Relaxed structures from a DFT study of a free-standing (101) film of 6 cation layers cut from polar orthorhombic (Pca21) ZrO2; polar axis c, with 1 × (F⁻ added on the positive face and O replaced by F on the negative face) per 37 Å² cell

They can include metastable forms, forms that only their symmetry keeps from distorting, and reference structures, such as a clean host or a free molecule. Many lattices were held, and may come from another functional. Learned potentials proposed many of the starting structures, and made any amorphous part.

A film (2 F, 23 O and 12 Zr atoms), relaxed in r2SCAN+rVV10:
37
Lattice="5.0622 0 0 0 7.3253 0 0 0 26.5" pbc="T T F"
F 0.416 0.447 6.996
O 2.64 5.769 8.309
O 2.336 2.147 8.464
Zr 1.421 4.078 8.541
Zr 1.497 0.198 8.594
O 4.614 3.545 8.737
O 0.399 5.941 9.354
Zr 3.742 2.251 10.117
O 0.407 1.185 10.185
O 2.83 0.19 10.296
O 2.256 3.958 10.309
Zr 3.755 5.581 10.315
O 4.641 3.934 11.308
Zr 1.388 0.293 11.947
O 2.749 2.095 12.023
O 2.332 5.63 12.142
O 4.719 6.554 12.07
Zr 1.339 3.733 12.299
O 0.382 1.94 12.932
O 2.362 0.215 13.804
Zr 3.716 5.753 13.761
Zr 3.731 1.809 13.978
O 2.793 3.738 14.037
O 0.394 4.614 14.004
O 4.699 0.029 14.721
Zr 1.455 3.883 15.706
O 2.668 5.75 15.689
O 2.304 1.835 15.759
O 4.836 2.562 15.807
Zr 1.237 7.282 15.969
O 0.366 5.34 16.679
Zr 3.6 1.899 17.3
O 4.972 0.406 17.506
O 2.831 3.815 17.487
O 2.504 0.168 17.706
Zr 3.742 5.845 17.654
F 4.062 5.445 19.504

A film (2 F, 23 O and 12 Zr atoms), relaxed in r2SCAN+rVV10:
37
Lattice="5.0622 0 0 0 7.3253 0 0 0 25.9" pbc="T T F"
O 1.848 5.964 6.996
F 4.491 0.99 7.412
O 2.067 2.285 7.758
Zr 1.238 4.3 7.925
Zr 1.285 0.352 7.979
O 4.382 3.904 8.143
O 0.498 6.095 9.102
Zr 3.651 2.294 9.334
O 2.761 0.177 9.494
O 2.247 4.051 9.651
O 0.38 1.406 9.751
Zr 3.798 5.592 9.912
O 4.616 3.938 10.757
Zr 1.359 0.308 11.291
O 2.765 2.061 11.31
O 2.312 5.631 11.555
O 4.638 6.634 11.557
Zr 1.345 3.69 11.659
O 0.425 1.945 12.407
O 2.323 0.217 13.17
Zr 3.668 5.743 13.221
Zr 3.713 1.788 13.341
O 2.767 3.709 13.404
O 0.376 4.622 13.378
O 4.627 0.031 14.171
O 2.266 1.827 15.14
Zr 1.397 3.866 15.072
O 2.61 5.738 15.084
O 4.794 2.56 15.195
Zr 1.191 7.288 15.374
O 0.31 5.326 16.059
Zr 3.558 1.894 16.682
O 4.938 0.405 16.917
O 2.791 3.808 16.873
O 2.467 0.157 17.095
Zr 3.7 5.831 17.054
F 4.018 5.435 18.904

A film (2 F, 23 O and 12 Zr atoms), relaxed in r2SCAN+rVV10:
37
Lattice="5.0622 0 0 0 7.3253 0 0 0 26.1" pbc="T T F"
F 0.415 0.452 6.982
O 2.619 5.767 8.313
O 2.314 2.145 8.469
Zr 1.396 4.075 8.54
Zr 1.474 0.198 8.595
O 4.589 3.544 8.747
O 0.366 5.94 9.326
Zr 3.717 2.249 10.129
O 0.385 1.184 10.191
O 2.807 0.186 10.302
O 2.227 3.959 10.308
Zr 3.734 5.572 10.299
O 4.617 3.932 11.31
Zr 1.376 0.302 11.955
O 2.726 2.106 12.031
O 4.712 6.533 12.045
O 2.306 5.627 12.145
Zr 1.315 3.724 12.306
O 0.356 1.934 12.948
Zr 3.722 5.747 13.714
O 2.374 0.236 13.79
Zr 3.712 1.81 14.03
O 0.352 4.563 14.007
O 2.771 3.734 14.066
O 4.721 7.316 14.68
O 2.638 5.819 15.649
Zr 1.411 3.822 15.721
O 2.332 1.827 15.827
O 4.863 2.464 15.887
Zr 1.197 0.071 15.982
O 0.322 5.288 16.663
O 2.737 3.904 17.433
Zr 3.618 5.777 17.41
O 4.909 0.271 17.481
Zr 3.661 1.873 17.512
O 2.471 0.104 17.781
F 4.458 2.645 19.118
